Relaxed structures: P63/m PrBr3(10-10) on I41/a SrZnF4(112)

3 cells of PrBr3(10-10) on 2 of SrZnF4(112), with [1-210] along [1-10]; the film is strained by +4.1% and −3.3% in the plane and −1.2% along its normal. The learned potential PET-MAD placed the film on the substrate, for up to three pairs of terminations. DFT then relaxed up to 6 Å on each side of the interface, with the rest of the substrate held and the rest of the film rigid, and the same atoms of each slab alone.

The interface (54 Br, 96 F, 18 Pr, 24 Sr and 24 Zn atoms), relaxed in r2SCAN+rVV10:
216
Lattice="0 7.6744 0 -13.8675 0 0 0 0 51.84" pbc="T T F"
F -12.381 0.562 6.795
F -5.448 0.562 6.795
F -13.2 4.002 6.75
F -6.266 4.002 6.75
F -10.025 6.045 6.843
F -3.091 6.045 6.843
F -9.704 1.636 7.231
F -2.77 1.636 7.231
Sr -7.263 1.849 7.639
Sr -0.329 1.849 7.639
Sr -10.814 3.898 7.616
Sr -3.881 3.898 7.616
Zn -10.751 7.642 7.558
Zn -3.818 7.642 7.558
Zn -7.164 5.424 7.899
Zn -0.23 5.424 7.899
F -8.439 4.032 8.162
F -1.505 4.032 8.162
F -7.782 7.189 8.338
F -0.849 7.189 8.338
F -12.282 5.677 8.507
F -5.348 5.677 8.507
F -12.186 2.374 8.957
F -5.252 2.374 8.957
F -10.573 7.492 9.503
F -3.639 7.492 9.503
F -7.893 2.141 10.004
F -0.96 2.141 10.004
F -10.315 4.119 10.079
F -3.381 4.119 10.079
F -7.492 5.351 10.431
F -0.558 5.351 10.431
Zn -11.946 1.928 10.802
Zn -5.012 1.928 10.802
Zn -8.566 3.761 10.787
Zn -1.632 3.761 10.787
Sr -8.5 7.614 10.79
Sr -1.566 7.614 10.79
Sr -11.951 5.789 10.863
Sr -5.018 5.789 10.863
F -12.988 0.327 11.109
F -6.055 0.327 11.109
F -10.236 1.596 11.604
F -3.302 1.596 11.604
F -12.618 3.528 11.642
F -5.684 3.528 11.642
F -9.893 6.078 12.12
F -2.959 6.078 12.12
F -8.439 3.515 12.714
F -1.505 3.515 12.714
F -8.096 0.322 13.23
F -1.162 0.322 13.23
F -12.648 6.066 13.192
F -5.714 6.066 13.192
F -12.291 1.609 13.729
F -5.357 1.609 13.729
Zn -13.304 0 14.015
Zn -6.371 0 14.015
Sr -9.838 1.919 14.015
Sr -2.904 1.919 14.015
Sr -13.304 3.837 14.015
Sr -6.371 3.837 14.015
Zn -9.838 5.756 14.015
Zn -2.904 5.756 14.015
F -10.851 4.147 14.302
F -3.917 4.147 14.302
F -8.112 5.434 14.801
F -1.178 5.434 14.801
F -10.494 7.365 14.838
F -3.56 7.365 14.838
F -7.769 2.241 15.316
F -0.836 2.241 15.316
F -13.249 7.352 15.91
F -6.315 7.352 15.91
F -10.524 2.228 16.388
F -3.59 2.228 16.388
F -12.906 4.159 16.426
F -5.972 4.159 16.426
F -10.167 5.446 16.925
F -3.234 5.446 16.925
Sr -11.181 0 17.211
Sr -4.247 0 17.211
Zn -7.714 1.919 17.211
Zn -0.78 1.919 17.211
Zn -11.181 3.837 17.211
Zn -4.247 3.837 17.211
Sr -7.714 5.756 17.211
Sr -0.78 5.756 17.211
F -8.727 0.31 17.498
F -1.794 0.31 17.498
F -12.922 1.596 17.997
F -5.989 1.596 17.997
F -8.371 3.528 18.034
F -1.437 3.528 18.034
F -12.58 6.078 18.512
F -5.646 6.078 18.512
F -11.125 3.515 19.106
F -4.192 3.515 19.106
F -10.866 0.136 19.648
F -3.793 0.449 19.606
F -1.43 6.026 19.561
F -8.37 6.102 19.622
F -1.064 1.642 19.893
F -7.997 1.578 19.966
Zn -2.022 0.025 20.231
Sr -5.576 1.919 20.439
Sr -9.062 3.83 20.39
Sr -2.098 3.83 20.438
Zn -5.712 5.791 20.397
Zn -12.418 5.878 20.374
Zn -9.09 0.069 20.469
Sr -12.502 1.934 20.457
F -6.653 4.168 20.84
F -13.427 4.263 20.845
F -3.911 5.464 21.011
F -10.779 5.463 21.244
F -13.25 7.375 21.253
F -6.184 7.384 21.322
F -10.161 1.834 21.474
F -3.631 2.609 21.98
F -2.156 7.58 22.136
F -8.842 7.06 22.274
F -0.254 2.234 22.421
F -6.684 2.152 22.611
F -1.509 4.858 22.663
F -11.726 3.395 22.886
F -8.902 3.988 22.895
Zn -13.654 4.005 23.12
F -5.989 5.437 23.267
Sr -3.567 5.961 23.327
Zn -10.379 2.054 23.437
Zn -7.045 3.852 23.4
Sr -0.132 0.134 23.577
F -11.572 0.481 23.628
Sr -10.448 5.869 23.63
F -4.683 0.458 23.718
Zn -3.393 1.903 23.756
F -12.864 5.688 23.761
Sr -7.024 7.666 23.76
F -8.913 1.287 24.323
F -2.127 0.809 24.599
F -3.536 3.594 24.735
F -8.378 5.67 25.093
Br -0.588 3.405 25.482
Br -6.317 3.138 25.605
F -3.497 6.077 25.639
Br -10.678 3.433 25.743
Pr -3.56 4.418 27.027
Br -0.949 6.583 27.049
Br -10.698 6.66 27.041
Br -6.067 6.662 26.984
Pr -8.315 4.685 27.231
Br -3.541 1.417 27.528
Pr -12.779 4.513 27.653
Br -12.786 1.529 27.846
Br -8.361 1.564 27.768
Br -5.869 3.733 29.067
Br -1.386 3.709 29.189
Br -10.465 3.822 29.407
Pr -5.906 0.741 29.555
Pr -1.309 0.683 29.602
Pr -10.521 0.753 29.699
Br -3.606 6.358 29.688
Br -8.21 6.369 29.828
Br -12.85 6.341 30.028
Br -12.842 1.989 31.298
Br -8.22 1.989 31.298
Br -3.598 1.989 31.298
Br -10.532 7.18 32.457
Br -5.909 7.18 32.457
Br -1.287 7.18 32.457
Br -10.531 2.796 33.893
Br -5.909 2.796 33.893
Br -1.286 2.796 33.893
Pr -12.843 0.748 34.124
Pr -8.22 0.748 34.124
Pr -3.598 0.748 34.124
Br -12.843 5.385 34.495
Br -8.22 5.385 34.495
Br -3.598 5.385 34.495
Br -10.531 7.62 36.045
Br -5.908 7.62 36.045
Br -1.286 7.62 36.045
Pr -10.532 4.582 36.416
Pr -5.909 4.582 36.416
Pr -1.287 4.582 36.416
Br -12.842 2.534 36.648
Br -8.22 2.534 36.648
Br -3.597 2.534 36.648
Br -12.842 5.826 38.083
Br -8.22 5.826 38.083
Br -3.598 5.826 38.083
Br -10.532 3.342 39.242
Br -5.909 3.342 39.242
Br -1.287 3.342 39.242
Br -10.532 6.622 40.723
Br -5.91 6.622 40.723
Br -1.287 6.622 40.723
Pr -12.843 4.574 40.934
Pr -8.221 4.574 40.934
Pr -3.598 4.574 40.934
Br -12.841 1.538 41.283
Br -8.219 1.538 41.283
Br -3.596 1.538 41.283
Br -10.528 3.758 42.875
Br -5.906 3.758 42.875
Br -1.283 3.758 42.875
Pr -10.526 0.774 43.242
Pr -5.903 0.774 43.242
Pr -1.281 0.774 43.242
Br -12.84 6.317 43.511
Br -8.217 6.317 43.511
Br -3.595 6.317 43.511
Br -12.84 1.716 44.999
Br -8.217 1.716 44.999
Br -3.595 1.716 44.999

The strained slab of P63/m PrBr3(10-10) alone (54 Br and 18 Pr atoms), relaxed in r2SCAN+rVV10:
72
Lattice="0 7.6744 0 -13.8675 0 0 0 0 33.6" pbc="T T F"
Br -10.536 3.633 7.136
Br -5.914 3.633 7.136
Br -1.291 3.633 7.136
Br -10.537 6.687 8.602
Br -5.915 6.687 8.602
Br -1.292 6.687 8.602
Pr -12.848 4.559 8.898
Pr -8.226 4.559 8.898
Pr -3.603 4.559 8.898
Br -12.848 1.587 9.217
Br -8.226 1.587 9.217
Br -3.603 1.587 9.217
Br -10.537 3.796 10.838
Br -5.914 3.796 10.838
Br -1.292 3.796 10.838
Pr -10.538 0.768 11.146
Pr -5.915 0.768 11.146
Pr -1.293 0.768 11.146
Br -12.848 6.391 11.365
Br -8.226 6.391 11.365
Br -3.603 6.391 11.365
Br -12.849 1.995 12.831
Br -8.226 1.995 12.831
Br -3.604 1.995 12.831
Br -10.538 7.186 13.991
Br -5.916 7.186 13.991
Br -1.293 7.186 13.991
Br -10.538 2.803 15.426
Br -5.915 2.803 15.426
Br -1.293 2.803 15.426
Pr -12.849 0.754 15.658
Pr -8.227 0.754 15.658
Pr -3.604 0.754 15.658
Br -12.849 5.391 16.029
Br -8.227 5.391 16.029
Br -3.604 5.391 16.029
Br -10.537 7.626 17.578
Br -5.915 7.626 17.578
Br -1.292 7.626 17.578
Pr -10.538 4.589 17.949
Pr -5.916 4.589 17.949
Pr -1.293 4.589 17.949
Br -12.849 2.54 18.182
Br -8.226 2.54 18.182
Br -3.604 2.54 18.182
Br -12.849 5.833 19.616
Br -8.226 5.833 19.616
Br -3.604 5.833 19.616
Br -10.538 3.349 20.776
Br -5.916 3.349 20.776
Br -1.293 3.349 20.776
Br -10.539 6.629 22.256
Br -5.916 6.629 22.256
Br -1.294 6.629 22.256
Pr -12.85 4.581 22.467
Pr -8.227 4.581 22.467
Pr -3.605 4.581 22.467
Br -12.848 1.545 22.817
Br -8.225 1.545 22.817
Br -3.603 1.545 22.817
Br -10.535 3.765 24.408
Br -5.912 3.765 24.408
Br -1.29 3.765 24.408
Pr -10.532 0.781 24.776
Pr -5.91 0.781 24.776
Pr -1.287 0.781 24.776
Br -12.846 6.323 25.045
Br -8.224 6.323 25.045
Br -3.601 6.323 25.045
Br -12.846 1.723 26.532
Br -8.224 1.723 26.532
Br -3.601 1.723 26.532
